Relaxed structures from a DFT study of acetylacetone (enol) adsorbed on bare bixbyite In2O3(111)

They can include metastable forms and reference structures, such as a clean host or a free molecule. Learned potentials proposed many of the starting structures, and made any amorphous part.

A slab (C5H8In48O74), relaxed in r2SCAN+rVV10 with the first 40 atoms held:
135
Lattice="14.3236 0 0 -7.1618 12.4046 0 0 0 29" pbc="T T F"
O -0.072 6.263 5
O 1.769 9.211 5
O -1.705 9.331 5
O 3.417 6.011 5.369
O -3.668 6.436 5.37
O 0.243 12.359 5.369
O 10.505 0.03 5.508
O 8.788 2.981 5.468
O 1.933 3.287 5.507
O 5.347 3.3 5.468
O 7.343 6.12 5.468
O 9.039 9.083 5.508
In -0.003 8.268 5.784
In 6.966 1.944 5.857
In 9.152 5.06 5.857
In 5.36 5.396 5.857
In -1.804 5.543 5.966
In 3.259 8.071 5.965
In -1.462 11.191 5.966
In 10.611 2.016 6.104
In 3.6 2.203 6.105
In 1.517 5.307 6.093
In 7.268 8.181 6.105
In -3.327 8.433 6.094
In 1.802 11.065 6.093
In 0.326 2.225 6.333
In -5.4 11.005 6.333
In 5.066 11.575 6.333
O 1.904 0.682 6.372
O 12.775 1.308 6.37
O 6.798 10.41 6.373
O 5.116 0.781 6.595
O 11.085 4.04 6.595
O 5.277 7.579 6.595
O -0.346 4.232 6.854
O 3.665 9.989 6.854
O -3.326 10.585 6.854
O 1.596 7.308 7.069
O -1.633 7.364 7.07
O 0.03 10.133 7.069
O 7.22 2.211 7.944
O 8.797 5.142 7.944
O 5.443 5.05 7.954
O 10.524 1.809 8.224
O 3.464 2.391 8.231
O 7.488 8.208 8.24
O 1.933 4.868 8.364
O -3.913 8.301 8.369
O 1.977 11.629 8.365
O 0.312 1.984 8.474
O -5.599 11.139 8.469
O 5.288 11.677 8.474
In 5.354 1.297 8.739
In 10.531 3.982 8.745
In 2.041 0.823 8.815
In 12.581 1.361 8.812
In 5.604 7.129 8.755
In 6.862 10.227 8.849
In -0.002 4.139 8.969
In 7.154 4.128 8.962
In -3.57 10.332 8.992
In 3.568 10.333 8.976
In 1.735 6.911 9.118
In -2.042 7.46 9.139
In 0.276 10.443 9.132
In 8.722 1.142 9.156
In 3.79 4.286 9.185
In 8.978 6.955 9.155
O -0.304 6.267 9.462
O 1.864 8.998 9.494
O -3.262 12.397 9.539
O -1.932 3.39 9.576
O 5.196 9.05 9.59
O -1.592 9.553 9.559
O 6.853 0.077 9.661
O 10.853 5.86 9.679
O 3.804 6.47 9.712
O 5.509 3.107 9.983
O 8.869 3.213 9.973
O 7.089 6.048 9.964
O 1.627 0.859 10.902
O 12.702 0.958 10.866
O 7.179 10.575 10.929
O 0.334 4.022 11.092
O -3.913 10.159 11.11
O 3.489 10.677 11.103
O 9.071 0.699 11.313
O 3.226 4.229 11.331
O 9.196 7.425 11.284
O -1.939 7.536 11.469
In -0.344 6.041 11.601
O 1.534 6.946 11.571
In 2.058 9.093 11.636
O 0.344 10.257 11.633
In 7.107 0.102 11.789
In -1.536 2.966 11.847
In 10.732 6.05 11.815
In 3.697 6.252 11.84
In -1.824 9.641 11.784
In 5.328 9.592 11.839
In -3.77 12.307 11.77
In 8.614 9.359 11.921
In 11.051 0.187 11.983
In 1.79 2.733 11.979
In 14.269 0.03 12.109
In 8.972 2.876 12.075
In 5.173 3.203 12.084
In 7.344 6.271 12.059
O -1.852 11.718 12.234
O -1.936 4.965 12.447
O 6.998 2.163 12.464
O 8.983 4.96 12.473
O 5.515 5.271 12.482
O 3.782 8.235 12.454
O 6.848 8.256 12.452
O 3.642 1.867 12.599
O 10.905 2.241 12.594
O 0.057 1.992 12.942
O 5.398 11.451 12.948
O -5.397 11.472 13.082
H -3.988 9.181 13.912
O -2.524 9.418 13.857
O -4.999 9.378 13.983
C -5.063 10.803 14.315
H -0.488 10.937 14.438
C -2.572 10.545 14.601
H 7.188 10.657 14.848
C -3.722 11.218 14.833
C -1.269 10.955 15.204
C -6.198 11.002 15.291
H -3.697 12.108 15.448
H -6.294 12.063 15.523
H -1.317 11.948 15.646
H -0.978 10.234 15.974
H -6.008 10.447 16.209

A slab (C5H8In48O74), relaxed in r2SCAN+rVV10 with the first 40 atoms held:
135
Lattice="14.3236 0 0 -7.1618 12.4046 0 0 0 29" pbc="T T F"
O -0.072 6.263 5
O 1.769 9.211 5
O -1.705 9.331 5
O 3.417 6.011 5.369
O -3.668 6.436 5.37
O 0.243 12.359 5.369
O 10.505 0.03 5.508
O 8.788 2.981 5.468
O 1.933 3.287 5.507
O 5.347 3.3 5.468
O 7.343 6.12 5.468
O 9.039 9.083 5.508
In -0.003 8.268 5.784
In 6.966 1.944 5.857
In 9.152 5.06 5.857
In 5.36 5.396 5.857
In -1.804 5.543 5.966
In 3.259 8.071 5.965
In -1.462 11.191 5.966
In 10.611 2.016 6.104
In 3.6 2.203 6.105
In 1.517 5.307 6.093
In 7.268 8.181 6.105
In -3.327 8.433 6.094
In 1.802 11.065 6.093
In 0.326 2.225 6.333
In -5.4 11.005 6.333
In 5.066 11.575 6.333
O 1.904 0.682 6.372
O 12.775 1.308 6.37
O 6.798 10.41 6.373
O 5.116 0.781 6.595
O 11.085 4.04 6.595
O 5.277 7.579 6.595
O -0.346 4.232 6.854
O 3.665 9.989 6.854
O -3.326 10.585 6.854
O 1.596 7.308 7.069
O -1.633 7.364 7.07
O 0.03 10.133 7.069
O 7.217 2.208 7.95
O 8.798 5.16 7.946
O 5.455 5.056 7.956
O 10.526 1.815 8.226
O 3.475 2.375 8.24
O 7.482 8.208 8.234
O 1.939 4.866 8.369
O -3.927 8.291 8.364
O 1.97 11.64 8.362
O 0.312 1.984 8.464
O -5.589 11.139 8.475
O 5.271 11.677 8.476
In 10.532 3.985 8.743
In 2.048 0.825 8.816
In 5.355 1.294 8.765
In 12.584 1.359 8.829
In 5.597 7.129 8.756
In 6.846 10.221 8.829
In 0.005 4.131 8.97
In 7.161 4.145 8.964
In -3.582 10.326 8.969
In 3.555 10.32 9
In 1.748 6.923 9.127
In -2.053 7.412 9.11
In 0.304 10.448 9.126
In 8.718 1.153 9.157
In 3.793 4.284 9.192
In 8.965 6.976 9.183
O -1.606 9.516 9.428
O -0.294 6.262 9.468
O 1.899 8.981 9.527
O -1.93 3.396 9.58
O 5.183 9.036 9.588
O -3.245 12.372 9.614
O 10.832 5.865 9.695
O 3.809 6.441 9.72
O 6.829 0.113 9.751
O 5.511 3.13 9.976
O 8.871 3.241 9.969
O 7.103 6.078 9.99
O 1.613 0.913 10.867
O 12.751 0.963 10.883
O 7.149 10.534 10.881
O 0.354 4.016 11.091
O -3.784 10.126 11.137
O 3.467 10.677 11.137
O 9.144 0.744 11.268
O 9.223 7.504 11.339
O 0.278 10.297 11.336
O 3.248 4.218 11.375
O -1.921 7.508 11.469
In -0.315 6.018 11.607
O 1.536 6.966 11.611
In -1.758 9.577 11.569
In 2.035 9.12 11.743
In 10.735 6.053 11.823
In 5.354 9.588 11.846
In -3.888 12.251 11.812
In 7.232 0.09 11.861
In -1.503 2.955 11.866
In 3.709 6.255 11.851
In 11.091 0.196 11.972
In 1.814 2.727 11.986
In 8.633 9.472 11.988
In 9.008 2.897 12.062
In 5.199 3.208 12.072
In 7.361 6.328 12.088
In 7.163 12.398 12.165
O 7.024 2.176 12.45
O -1.923 4.965 12.449
O 3.835 8.225 12.431
O 8.993 4.985 12.479
O 5.546 5.284 12.481
O 3.696 1.799 12.56
O 10.929 2.253 12.619
O 6.933 8.315 12.594
O -1.85 11.629 12.593
O 5.41 11.448 12.949
O 0.095 1.995 12.963
O -5.449 11.338 12.958
H -0.406 9.46 13.849
O -1.387 9.721 13.796
O 1.154 9.658 13.841
C -1.409 11.168 13.897
C 1.138 10.9 14.209
H 3.287 11.065 14.162
C -0.009 11.695 14.162
H 7.19 0.248 14.67
H 9.608 0.162 14.689
H -3.409 11.177 14.666
C 2.43 11.475 14.706
C -2.427 11.579 14.931
H 4.663 0.262 14.955
H 2.571 11.159 15.744
H -2.14 11.209 15.915

A slab (C5H8In48O74), relaxed in r2SCAN+rVV10 with the first 40 atoms held:
135
Lattice="14.3236 0 0 -7.1618 12.4046 0 0 0 29" pbc="T T F"
O -0.072 6.263 5
O 1.769 9.211 5
O -1.705 9.331 5
O 3.417 6.011 5.369
O -3.668 6.436 5.37
O 0.243 12.359 5.369
O 10.505 0.03 5.508
O 8.788 2.981 5.468
O 1.933 3.287 5.507
O 5.347 3.3 5.468
O 7.343 6.12 5.468
O 9.039 9.083 5.508
In -0.003 8.268 5.784
In 6.966 1.944 5.857
In 9.152 5.06 5.857
In 5.36 5.396 5.857
In -1.804 5.543 5.966
In 3.259 8.071 5.965
In -1.462 11.191 5.966
In 10.611 2.016 6.104
In 3.6 2.203 6.105
In 1.517 5.307 6.093
In 7.268 8.181 6.105
In -3.327 8.433 6.094
In 1.802 11.065 6.093
In 0.326 2.225 6.333
In -5.4 11.005 6.333
In 5.066 11.575 6.333
O 1.904 0.682 6.372
O 12.775 1.308 6.37
O 6.798 10.41 6.373
O 5.116 0.781 6.595
O 11.085 4.04 6.595
O 5.277 7.579 6.595
O -0.346 4.232 6.854
O 3.665 9.989 6.854
O -3.326 10.585 6.854
O 1.596 7.308 7.069
O -1.633 7.364 7.07
O 0.03 10.133 7.069
O 7.211 2.206 7.953
O 5.445 5.042 7.952
O 8.805 5.151 7.954
O 10.521 1.809 8.24
O 3.463 2.392 8.228
O 7.502 8.19 8.224
O 1.914 4.883 8.383
O -3.916 8.29 8.363
O 1.975 11.647 8.358
O 0.283 1.974 8.481
O -5.598 11.14 8.471
O 5.306 11.675 8.456
In 5.603 7.098 8.738
In 2.045 0.833 8.8
In 5.344 1.295 8.755
In 10.525 3.975 8.753
In 6.857 10.201 8.791
In 12.56 1.323 8.899
In -0.005 4.134 8.981
In 7.15 4.132 8.965
In -3.58 10.334 8.965
In 3.587 10.342 8.96
In 1.734 6.957 9.145
In -2.05 7.439 9.118
In 0.311 10.452 9.13
In 8.706 1.141 9.185
In 3.771 4.288 9.193
In 8.977 6.966 9.182
O -0.31 6.28 9.496
O 5.205 8.999 9.531
O -1.584 9.529 9.457
O -1.937 3.368 9.605
O 1.917 9.031 9.55
O -3.267 12.384 9.579
O 6.81 0.076 9.7
O 10.856 5.866 9.709
O 3.794 6.45 9.706
O 5.49 3.126 9.987
O 8.85 3.23 9.973
O 7.099 6.066 9.982
O 1.63 0.946 10.853
O 7.102 10.537 10.864
O 12.634 0.873 10.982
O 3.697 10.735 11.024
O 0.315 4.026 11.116
O -3.844 10.098 11.083
O 9.002 0.704 11.317
O 9.205 7.491 11.33
O 3.203 4.231 11.357
O 0.317 10.299 11.467
In -0.32 6.066 11.636
O 1.53 7.021 11.622
O -1.923 7.592 11.574
In -1.769 9.672 11.594
In 2.147 9.315 11.74
In 5.382 9.492 11.743
In 7.048 0.079 11.846
In -1.576 2.963 11.834
In 10.717 6.067 11.839
In 3.645 6.267 11.832
In -3.823 12.257 11.838
In 0.038 0.017 12.019
In 1.769 2.742 12.004
In 8.633 9.482 11.962
In 8.908 2.893 12.07
In 5.138 3.225 12.087
In 7.339 6.314 12.081
In 10.895 0.155 12.176
O -1.936 4.994 12.448
O 3.833 8.241 12.403
O 6.939 2.158 12.473
O 10.845 2.311 12.53
O 8.956 4.987 12.482
O 5.497 5.308 12.467
O -1.894 11.59 12.452
O 3.629 1.846 12.597
O 6.944 8.31 12.585
O -5.47 11.364 12.903
O 0.006 1.968 12.962
O 5.57 11.297 13.082
O 2.559 10.984 13.382
H 12.478 1.139 14.298
O 11.784 0.465 14.412
H 1.866 8.601 14.41
C 3.029 10.397 14.491
C 5.258 11.562 14.457
H -7.121 12.386 14.902
C 4.255 10.605 15.01
C 2.069 9.426 15.108
H 1.118 9.922 15.317
H 7.03 10.664 15.253
C 6.52 11.626 15.288
H 4.532 10.075 15.91
H 2.457 8.99 16.026
H 6.269 11.864 16.322

A slab (C5H8In48O74), relaxed in r2SCAN+rVV10 with the first 40 atoms held:
135
Lattice="14.3236 0 0 -7.1618 12.4046 0 0 0 29" pbc="T T F"
O -0.072 6.263 5
O 1.769 9.211 5
O -1.705 9.331 5
O 3.417 6.011 5.369
O -3.668 6.436 5.37
O 0.243 12.359 5.369
O 10.505 0.03 5.508
O 8.788 2.981 5.468
O 1.933 3.287 5.507
O 5.347 3.3 5.468
O 7.343 6.12 5.468
O 9.039 9.083 5.508
In -0.003 8.268 5.784
In 6.966 1.944 5.857
In 9.152 5.06 5.857
In 5.36 5.396 5.857
In -1.804 5.543 5.966
In 3.259 8.071 5.965
In -1.462 11.191 5.966
In 10.611 2.016 6.104
In 3.6 2.203 6.105
In 1.517 5.307 6.093
In 7.268 8.181 6.105
In -3.327 8.433 6.094
In 1.802 11.065 6.093
In 0.326 2.225 6.333
In -5.4 11.005 6.333
In 5.066 11.575 6.333
O 1.904 0.682 6.372
O 12.775 1.308 6.37
O 6.798 10.41 6.373
O 5.116 0.781 6.595
O 11.085 4.04 6.595
O 5.277 7.579 6.595
O -0.346 4.232 6.854
O 3.665 9.989 6.854
O -3.326 10.585 6.854
O 1.596 7.308 7.069
O -1.633 7.364 7.07
O 0.03 10.133 7.069
O 7.217 2.204 7.952
O 5.449 5.05 7.956
O 8.805 5.157 7.956
O 10.521 1.815 8.231
O 3.472 2.387 8.232
O 7.489 8.202 8.235
O 1.935 4.865 8.363
O -3.909 8.297 8.372
O 1.978 11.636 8.369
O 0.307 1.986 8.464
O -5.595 11.134 8.47
O 5.282 11.677 8.47
In 5.349 1.292 8.748
In 5.598 7.127 8.748
In 2.043 0.823 8.809
In 12.581 1.359 8.826
In 10.532 3.995 8.757
In 6.854 10.216 8.834
In 0.001 4.132 8.969
In 7.159 4.135 8.965
In -3.571 10.329 8.984
In 3.576 10.334 8.977
In 1.735 6.909 9.115
In -2.047 7.448 9.139
In 0.294 10.45 9.121
In 8.72 1.143 9.172
In 3.792 4.282 9.188
In 8.976 6.979 9.193
O -0.306 6.271 9.465
O 1.869 8.996 9.491
O -1.571 9.544 9.518
O -1.932 3.397 9.575
O 5.181 9.03 9.585
O -3.258 12.38 9.562
O 6.838 0.07 9.689
O 10.838 5.879 9.729
O 3.799 6.459 9.711
O 5.514 3.113 9.988
O 8.864 3.215 9.975
O 7.086 6.068 9.975
O 1.624 0.914 10.863
O 12.724 0.957 10.878
O 7.131 10.533 10.889
O 0.349 4.03 11.085
O -3.842 10.093 11.109
O 3.493 10.681 11.101
O 9.051 0.695 11.333
O 3.24 4.227 11.346
O 9.173 7.486 11.341
O -1.905 7.566 11.523
In -0.337 6.036 11.599
O 1.542 6.956 11.582
In 2.081 9.099 11.625
O 0.354 10.267 11.619
In -1.773 9.663 11.697
In 7.068 0.099 11.814
In -1.523 2.96 11.85
In 3.698 6.254 11.838
In -3.845 12.261 11.798
In 10.71 6.068 11.88
In 5.354 9.605 11.858
In 11.062 0.195 11.981
In 1.796 2.731 11.978
In 8.627 9.48 11.997
In 8.96 2.87 12.071
In 5.165 3.208 12.086
In 7.336 6.333 12.059
In -0.003 0.003 12.151
O -1.931 4.963 12.431
O 3.81 8.238 12.45
O -1.885 11.668 12.364
O 6.979 2.155 12.484
O 8.942 4.956 12.471
O 5.523 5.294 12.492
O 3.65 1.842 12.6
O 10.899 2.251 12.587
O 6.911 8.319 12.624
O 0.068 2.003 12.95
O -5.454 11.365 12.953
O 5.393 11.462 12.956
H -2.862 7.835 13.937
O -2.399 9.217 13.993
O -3.556 7.073 14.099
H 8.633 5.884 14.541
H -2.49 11.71 14.516
C -3.344 9.775 14.647
C 9.754 7.673 14.718
C -4.513 9.025 14.962
H 7.697 7.319 15.113
C -3.186 11.161 15.15
C 8.649 6.79 15.153
H -4.149 11.664 15.201
H -5.333 9.509 15.472
H 8.83 6.482 16.188
H -2.766 11.098 16.161

A slab (C5H8In48O74), relaxed in r2SCAN+rVV10 with the first 40 atoms held:
135
Lattice="14.3236 0 0 -7.1618 12.4046 0 0 0 29" pbc="T T F"
O -0.072 6.263 5
O 1.769 9.211 5
O -1.705 9.331 5
O 3.417 6.011 5.369
O -3.668 6.436 5.37
O 0.243 12.359 5.369
O 10.505 0.03 5.508
O 8.788 2.981 5.468
O 1.933 3.287 5.507
O 5.347 3.3 5.468
O 7.343 6.12 5.468
O 9.039 9.083 5.508
In -0.003 8.268 5.784
In 6.966 1.944 5.857
In 9.152 5.06 5.857
In 5.36 5.396 5.857
In -1.804 5.543 5.966
In 3.259 8.071 5.965
In -1.462 11.191 5.966
In 10.611 2.016 6.104
In 3.6 2.203 6.105
In 1.517 5.307 6.093
In 7.268 8.181 6.105
In -3.327 8.433 6.094
In 1.802 11.065 6.093
In 0.326 2.225 6.333
In -5.4 11.005 6.333
In 5.066 11.575 6.333
O 1.904 0.682 6.372
O 12.775 1.308 6.37
O 6.798 10.41 6.373
O 5.116 0.781 6.595
O 11.085 4.04 6.595
O 5.277 7.579 6.595
O -0.346 4.232 6.854
O 3.665 9.989 6.854
O -3.326 10.585 6.854
O 1.596 7.308 7.069
O -1.633 7.364 7.07
O 0.03 10.133 7.069
O 7.218 2.205 7.962
O 5.447 5.044 7.968
O 8.808 5.167 7.969
O 10.522 1.82 8.247
O 3.48 2.389 8.238
O 7.476 8.197 8.249
O 1.928 4.871 8.391
O -3.912 8.301 8.4
O 1.977 11.646 8.385
O 0.3 1.981 8.485
O -5.598 11.134 8.502
O 5.285 11.665 8.488
In 5.355 1.291 8.749
In 5.586 7.101 8.729
In 2.065 0.832 8.779
In 12.575 1.355 8.821
In 10.535 4 8.761
In 6.855 10.208 8.785
In -0.002 4.135 8.982
In 7.159 4.133 8.966
In -3.548 10.341 8.966
In 3.561 10.346 8.96
In 1.741 6.919 9.112
In -2.042 7.434 9.117
In 0.301 10.461 9.115
In 8.701 1.161 9.169
In 3.79 4.276 9.202
In 8.967 6.979 9.191
O -0.302 6.287 9.529
O 1.891 9.008 9.535
O -1.552 9.514 9.52
O -1.935 3.38 9.625
O 5.171 9.018 9.564
O -3.246 12.379 9.586
O 6.818 0.059 9.724
O 3.798 6.463 9.743
O 10.833 5.899 9.764
O 5.52 3.113 10.009
O 8.867 3.249 10.002
O 7.088 6.076 10.008
O 1.679 0.932 10.85
O 12.705 0.874 10.903
O 7.076 10.452 10.942
O 0.343 4.024 11.122
O -3.806 10.111 11.099
O 3.575 10.697 11.145
O 9.012 0.725 11.299
O 3.251 4.212 11.368
O 9.092 7.502 11.426
O 0.379 10.293 11.633
In -0.32 6.045 11.665
O 1.558 6.967 11.675
O -1.926 7.583 11.657
In 2.073 9.097 11.671
In 5.302 9.516 11.691
In -1.731 9.66 11.657
In -3.779 12.27 11.831
In 7.048 0.096 11.86
In 10.951 0.235 11.95
In -1.528 2.968 11.858
In 10.742 6.091 11.89
In 3.681 6.235 11.868
In 0.085 0.047 11.973
In 1.807 2.747 12.009
In 8.709 9.509 11.966
In 8.959 2.874 12.091
In 5.17 3.195 12.108
In 7.378 6.176 12.085
O 6.983 2.152 12.524
O -1.922 4.969 12.489
O 5.525 5.293 12.543
O 3.844 8.247 12.476
O -1.879 11.587 12.485
O 3.649 1.832 12.635
O 10.913 2.251 12.608
O 9.028 4.957 12.551
O 6.867 8.265 12.783
O -5.481 11.36 12.942
O 0.054 1.951 12.952
O 5.504 11.518 13.092
H 6.558 8.331 13.703
O 3.081 11.9 14.081
C 5.416 11.747 14.467
H 12.953 0.357 14.708
C 3.965 11.742 14.914
H -6.122 11.465 15.034
O 5.977 9.528 15.12
C 6.281 10.702 15.206
C 7.517 11.197 15.861
C 3.661 11.559 16.357
H -6.987 12.113 16.427
H 7.974 10.426 16.476
H 3.721 10.487 16.57
H 2.663 11.918 16.593
H 4.412 12.051 16.98

A slab (C5H8In48O74), relaxed in r2SCAN+rVV10 with the first 40 atoms held:
135
Lattice="14.3236 0 0 -7.1618 12.4046 0 0 0 29" pbc="T T F"
O -0.072 6.263 5
O 1.769 9.211 5
O -1.705 9.331 5
O 3.417 6.011 5.369
O -3.668 6.436 5.37
O 0.243 12.359 5.369
O 10.505 0.03 5.508
O 8.788 2.981 5.468
O 1.933 3.287 5.507
O 5.347 3.3 5.468
O 7.343 6.12 5.468
O 9.039 9.083 5.508
In -0.003 8.268 5.784
In 6.966 1.944 5.857
In 9.152 5.06 5.857
In 5.36 5.396 5.857
In -1.804 5.543 5.966
In 3.259 8.071 5.965
In -1.462 11.191 5.966
In 10.611 2.016 6.104
In 3.6 2.203 6.105
In 1.517 5.307 6.093
In 7.268 8.181 6.105
In -3.327 8.433 6.094
In 1.802 11.065 6.093
In 0.326 2.225 6.333
In -5.4 11.005 6.333
In 5.066 11.575 6.333
O 1.904 0.682 6.372
O 12.775 1.308 6.37
O 6.798 10.41 6.373
O 5.116 0.781 6.595
O 11.085 4.04 6.595
O 5.277 7.579 6.595
O -0.346 4.232 6.854
O 3.665 9.989 6.854
O -3.326 10.585 6.854
O 1.596 7.308 7.069
O -1.633 7.364 7.07
O 0.03 10.133 7.069
O 5.466 5.043 7.948
O 8.798 5.15 7.948
O 7.22 2.192 7.952
O 10.516 1.812 8.231
O 3.469 2.383 8.24
O 7.493 8.197 8.229
O 1.931 4.864 8.366
O -3.904 8.295 8.378
O 1.971 11.658 8.353
O 0.307 1.992 8.47
O -5.599 11.159 8.476
O 5.287 11.685 8.468
In 10.511 3.99 8.737
In 5.339 1.288 8.753
In 12.583 1.363 8.797
In 5.6 7.119 8.759
In 6.851 10.206 8.792
In 2.032 0.846 8.87
In 0.004 4.15 8.991
In 7.162 4.131 8.962
In -3.582 10.334 8.978
In 3.573 10.345 8.956
In 1.735 6.904 9.134
In -2.027 7.42 9.141
In 0.3 10.459 9.111
In 8.707 1.143 9.184
In 3.803 4.296 9.18
In 8.976 6.976 9.184
O 1.881 9.024 9.432
O -1.95 3.397 9.544
O -0.326 6.234 9.543
O -1.572 9.536 9.484
O 5.183 9.04 9.562
O -3.281 12.389 9.611
O 6.813 0.063 9.711
O 10.83 5.872 9.7
O 3.835 6.45 9.722
O 5.537 3.102 9.974
O 8.866 3.212 9.984
O 7.112 6.067 9.981
O 7.148 10.496 10.845
O 1.579 0.971 10.948
O 12.751 0.985 10.873
O 0.295 3.945 11.131
O -3.84 10.089 11.103
O 3.499 10.699 11.067
O 9.035 0.686 11.342
O 3.28 4.215 11.296
O 9.199 7.48 11.35
O 1.603 6.968 11.371
O -1.91 7.565 11.554
In 2.099 9.096 11.562
In -1.759 9.639 11.622
O 0.365 10.257 11.573
In -1.625 3.006 11.736
In 7.047 0.071 11.838
In -0.268 6.025 11.77
In 10.721 6.074 11.829
In 5.355 9.58 11.818
In 3.667 6.244 11.897
In -3.833 12.24 11.858
In 11.058 0.188 11.956
In 8.635 9.457 11.985
In 7.154 12.319 12.05
In 1.846 2.811 12.051
In 8.944 2.869 12.083
In 5.186 3.213 12.06
In 7.35 6.314 12.08
O -1.982 4.954 12.416
O 3.817 8.268 12.427
O 6.974 2.132 12.492
O 8.969 4.96 12.476
O 5.54 5.283 12.496
O -1.88 11.566 12.453
O 3.69 1.817 12.577
O 10.891 2.234 12.576
O 6.92 8.31 12.586
O -5.477 11.343 12.936
O 5.4 11.451 12.911
O -0.052 1.921 13.025
O 1.576 4.11 13.809
O 0.273 6.679 13.813
H -0.095 2.018 13.983
C 1.387 7.007 14.295
H 0.859 9.085 14.259
C 2.51 4.756 14.369
C 2.524 6.165 14.452
H 3.739 3.008 14.575
C 1.51 8.414 14.827
H 2.541 8.766 14.816
C 3.639 4.002 15.018
H 4.577 4.555 14.964
H 3.374 6.611 14.954
H 1.15 8.43 15.86
H 3.39 3.869 16.076
